Relaxed structures: F-43m AlP(110) on Pnnm RuAs2(001)

5 cells of AlP(110) on 3 of RuAs2(001), with [001] along [100]; the film is strained by −0.7% and −3.8% in the plane and +1.1% along its normal. The learned potential PET-MAD placed the film on the substrate, for up to three pairs of terminations. DFT then relaxed up to 6 Å on each side of the interface, with the rest of the substrate held and the rest of the film rigid, and the same atoms of each slab alone.

The interface (50 Al, 90 As, 50 P and 45 Ru atoms), relaxed in r2SCAN+rVV10:
235
Lattice="5.4274 0 0 0 18.5783 0 0 0 53.76" pbc="T T F"
As 0.889 2.238 6.619
As 4.548 3.947 6.624
As 0.889 8.431 6.619
As 4.548 10.14 6.624
As 0.889 14.624 6.619
As 4.548 16.333 6.624
Ru 5.427 -0.001 6.735
Ru 5.427 6.192 6.735
Ru 5.427 12.385 6.735
As 3.645 0.828 8.037
As 1.792 5.37 8.033
As 3.645 7.021 8.037
As 1.792 11.563 8.033
As 3.645 13.214 8.037
As 1.792 17.756 8.033
Ru 2.716 3.097 8.083
Ru 2.716 9.289 8.083
Ru 2.716 15.482 8.083
Ru 0.002 0 9.579
As 0.922 2.262 9.559
As 4.51 3.929 9.561
Ru 0.002 6.193 9.579
As 0.922 8.454 9.559
As 4.51 10.122 9.561
Ru 0.002 12.386 9.579
As 0.922 14.647 9.559
As 4.51 16.315 9.561
As 3.645 0.828 11.05
Ru 2.714 3.096 11.046
As 1.788 5.369 11.049
As 3.645 7.021 11.05
Ru 2.714 9.289 11.046
As 1.788 11.562 11.049
As 3.645 13.214 11.05
Ru 2.714 15.482 11.046
As 1.788 17.755 11.049
Ru 0 0 12.546
As 0.925 2.269 12.546
As 4.502 3.923 12.546
Ru 0 6.193 12.546
As 0.925 8.462 12.546
As 4.502 10.116 12.546
Ru 0 12.386 12.546
As 0.925 14.655 12.546
As 4.502 16.309 12.546
As 3.639 0.827 14.042
Ru 2.714 3.096 14.042
As 1.789 5.366 14.042
As 3.639 7.02 14.042
Ru 2.714 9.289 14.042
As 1.789 11.559 14.042
As 3.639 13.213 14.042
Ru 2.714 15.482 14.042
As 1.789 17.751 14.042
Ru 0 0 15.538
As 0.925 2.269 15.538
As 4.502 3.923 15.538
Ru 0 6.193 15.538
As 0.925 8.462 15.538
As 4.502 10.116 15.538
Ru 0 12.386 15.538
As 0.925 14.655 15.538
As 4.502 16.309 15.538
As 3.639 0.827 17.034
Ru 2.714 3.096 17.034
As 1.789 5.366 17.034
As 3.639 7.02 17.034
Ru 2.714 9.289 17.034
As 1.789 11.559 17.034
As 3.639 13.213 17.034
Ru 2.714 15.482 17.034
As 1.789 17.751 17.034
Ru 0 0 18.53
As 0.925 2.269 18.53
As 4.502 3.923 18.53
Ru 0 6.193 18.53
As 0.925 8.462 18.53
As 4.502 10.116 18.53
Ru 0 12.386 18.53
As 0.925 14.655 18.53
As 4.502 16.309 18.53
As 3.639 0.827 20.025
Ru 2.714 3.096 20.025
As 1.789 5.366 20.025
As 3.639 7.02 20.025
Ru 2.714 9.289 20.025
As 1.789 11.559 20.025
As 3.639 13.213 20.025
Ru 2.714 15.482 20.025
As 1.789 17.751 20.025
Ru 0 0 21.521
As 0.925 2.269 21.521
As 4.502 3.923 21.521
Ru 0 6.193 21.521
As 0.925 8.462 21.521
As 4.502 10.116 21.521
Ru 0 12.386 21.521
As 0.925 14.655 21.521
As 4.502 16.309 21.521
As 3.646 0.828 23.049
Ru 2.715 3.097 23.02
As 1.783 5.365 23.045
As 3.645 7.005 23.039
Ru 2.723 9.284 23.005
As 1.791 11.559 23.008
As 3.634 13.216 23.007
Ru 2.706 15.479 22.989
As 1.785 17.767 23.032
As 4.531 10.108 24.445
As 0.902 14.661 24.436
As 0.94 2.273 24.539
As 4.505 3.917 24.533
Ru 0.004 6.207 24.535
As 0.941 8.447 24.489
Ru 5.422 12.384 24.482
As 4.491 16.323 24.487
Ru 5.423 18.572 24.514
Ru 2.717 9.3 25.907
Ru 2.729 15.455 25.882
Ru 2.723 3.087 25.986
As 1.772 11.556 26.017
As 1.784 17.714 26.023
As 1.801 5.361 26.081
As 3.668 7.023 26.138
As 3.662 13.212 26.053
As 3.646 0.797 26.156
As 4.507 10.199 27.286
As 0.922 14.671 27.298
As 4.569 3.954 27.509
Ru 0.088 6.217 27.533
Ru 0.018 12.397 27.48
Ru 5.405 18.405 27.463
As 0.875 2.127 27.603
As 0.958 8.612 27.556
As 4.399 16.192 27.587
Al 3.499 0.226 29.227
Al 3.36 11.558 29.23
P 1.558 13.204 29.231
P 1.526 17.407 29.249
P 1.69 5.902 29.286
Al 3.471 7.478 29.312
Al 2.849 15.399 29.315
P 2.081 9.479 29.443
Al 3.16 4.1 29.524
P 2.013 2.109 29.601
P 4.349 15.233 31.243
Al 0.568 9.602 31.314
P 4.495 11.435 31.314
Al 0.357 13.374 31.32
Al 0.418 17.099 31.31
P 4.44 0.349 31.405
Al 0.482 2.135 31.401
P 4.584 4.073 31.382
Al 0.577 5.919 31.376
P 4.588 7.746 31.364
Al 3.143 0.317 33.336
P 1.795 2.207 33.343
Al 3.226 4.043 33.31
P 1.845 5.91 33.337
Al 3.22 7.78 33.297
P 1.797 9.626 33.316
Al 3.182 11.492 33.293
P 1.749 13.347 33.257
Al 3.177 15.2 33.298
P 1.741 17.03 33.285
P 4.501 0.336 35.267
Al 0.471 2.193 35.267
P 4.501 4.051 35.267
Al 0.471 5.909 35.267
P 4.501 7.767 35.267
Al 0.471 9.624 35.267
P 4.501 11.482 35.267
Al 0.471 13.34 35.267
P 4.501 15.198 35.267
Al 0.471 17.055 35.267
Al 3.185 0.335 37.22
P 1.787 2.193 37.22
Al 3.185 4.051 37.22
P 1.787 5.909 37.22
Al 3.185 7.766 37.22
P 1.787 9.625 37.22
Al 3.185 11.482 37.22
P 1.787 13.34 37.22
Al 3.185 15.198 37.22
P 1.787 17.056 37.22
P 4.501 0.336 39.173
Al 0.471 2.193 39.173
P 4.501 4.051 39.173
Al 0.471 5.909 39.173
P 4.501 7.767 39.173
Al 0.471 9.624 39.173
P 4.501 11.482 39.173
Al 0.471 13.34 39.173
P 4.501 15.198 39.173
Al 0.471 17.055 39.173
Al 3.185 0.335 41.127
P 1.787 2.193 41.127
Al 3.185 4.051 41.127
P 1.787 5.909 41.127
Al 3.185 7.766 41.127
P 1.787 9.625 41.127
Al 3.185 11.482 41.127
P 1.787 13.34 41.127
Al 3.185 15.198 41.127
P 1.787 17.056 41.127
P 4.473 0.337 43.099
Al 0.452 2.195 43.051
P 4.473 4.053 43.099
Al 0.452 5.911 43.051
P 4.473 7.769 43.099
Al 0.452 9.626 43.051
P 4.473 11.484 43.099
Al 0.452 13.342 43.051
P 4.473 15.2 43.099
Al 0.452 17.058 43.051
P 1.786 2.192 45.001
P 1.786 5.908 45.001
P 1.786 9.624 45.001
P 1.786 13.339 45.001
P 1.786 17.055 45.001
Al 3.19 0.334 45.116
Al 3.19 4.05 45.116
Al 3.19 7.765 45.116
Al 3.19 11.481 45.116
Al 3.19 15.197 45.116
Al 0.056 2.193 46.537
Al 0.056 5.909 46.537
Al 0.056 9.625 46.537
Al 0.056 13.34 46.537
Al 0.056 17.056 46.537
P 4.337 0.334 47.179
P 4.337 4.05 47.179
P 4.337 7.765 47.179
P 4.337 11.481 47.179
P 4.337 15.197 47.179

The strained slab of F-43m AlP(110) alone (50 Al and 50 P atoms), relaxed in r2SCAN+rVV10:
100
Lattice="5.4274 0 0 0 18.5783 0 0 0 32" pbc="T T F"
P 1.621 2.177 6.997
P 1.62 5.893 6.997
P 1.62 9.608 6.997
P 1.621 13.323 6.997
P 1.621 17.039 6.997
Al 2.78 0.319 7.634
Al 2.78 4.035 7.634
Al 2.78 7.75 7.634
Al 2.78 11.465 7.634
Al 2.78 15.181 7.634
Al 0.482 2.176 9.064
Al 0.483 5.892 9.064
Al 0.483 9.607 9.064
Al 0.483 13.323 9.064
Al 0.483 17.039 9.064
P 4.503 0.319 9.184
P 4.502 4.034 9.183
P 4.503 7.75 9.183
P 4.503 11.465 9.183
P 4.503 15.181 9.184
Al 3.168 0.319 11.138
P 1.756 2.176 11.089
Al 3.168 4.034 11.138
P 1.755 5.892 11.089
Al 3.168 7.75 11.138
P 1.755 9.608 11.089
Al 3.168 11.465 11.138
P 1.756 13.323 11.089
Al 3.168 15.181 11.138
P 1.756 17.039 11.089
P 4.499 0.318 13.071
Al 0.469 2.175 13.071
P 4.499 4.034 13.071
Al 0.469 5.891 13.071
P 4.499 7.75 13.071
Al 0.469 9.607 13.071
P 4.499 11.465 13.071
Al 0.469 13.322 13.071
P 4.499 15.181 13.071
Al 0.469 17.038 13.071
Al 3.183 0.318 15.024
P 1.785 2.176 15.024
Al 3.183 4.033 15.024
P 1.785 5.892 15.024
Al 3.183 7.749 15.024
P 1.785 9.607 15.024
Al 3.183 11.465 15.024
P 1.785 13.323 15.024
Al 3.183 15.18 15.024
P 1.785 17.039 15.024
P 4.499 0.318 16.977
Al 0.469 2.175 16.978
P 4.499 4.034 16.977
Al 0.469 5.891 16.978
P 4.499 7.75 16.977
Al 0.469 9.607 16.978
P 4.499 11.465 16.977
Al 0.469 13.322 16.978
P 4.499 15.181 16.977
Al 0.469 17.038 16.978
Al 3.183 0.318 18.931
P 1.785 2.176 18.931
Al 3.183 4.033 18.931
P 1.785 5.892 18.931
Al 3.183 7.749 18.931
P 1.785 9.607 18.931
Al 3.183 11.465 18.931
P 1.785 13.323 18.931
Al 3.183 15.18 18.931
P 1.785 17.039 18.931
P 4.471 0.32 20.903
Al 0.45 2.178 20.855
P 4.471 4.035 20.903
Al 0.45 5.893 20.855
P 4.471 7.751 20.903
Al 0.45 9.609 20.855
P 4.471 11.467 20.903
Al 0.45 13.325 20.855
P 4.471 15.183 20.903
Al 0.45 17.04 20.855
P 1.784 2.175 22.806
P 1.784 5.891 22.806
P 1.784 9.606 22.806
P 1.784 13.322 22.806
P 1.784 17.038 22.806
Al 3.188 0.317 22.92
Al 3.188 4.032 22.92
Al 3.188 7.748 22.92
Al 3.188 11.464 22.92
Al 3.188 15.18 22.92
Al 0.053 2.176 24.341
Al 0.053 5.892 24.341
Al 0.053 9.607 24.341
Al 0.053 13.323 24.341
Al 0.053 17.039 24.341
P 4.334 0.317 24.983
P 4.334 4.032 24.983
P 4.334 7.748 24.983
P 4.334 11.464 24.983
P 4.334 15.179 24.983
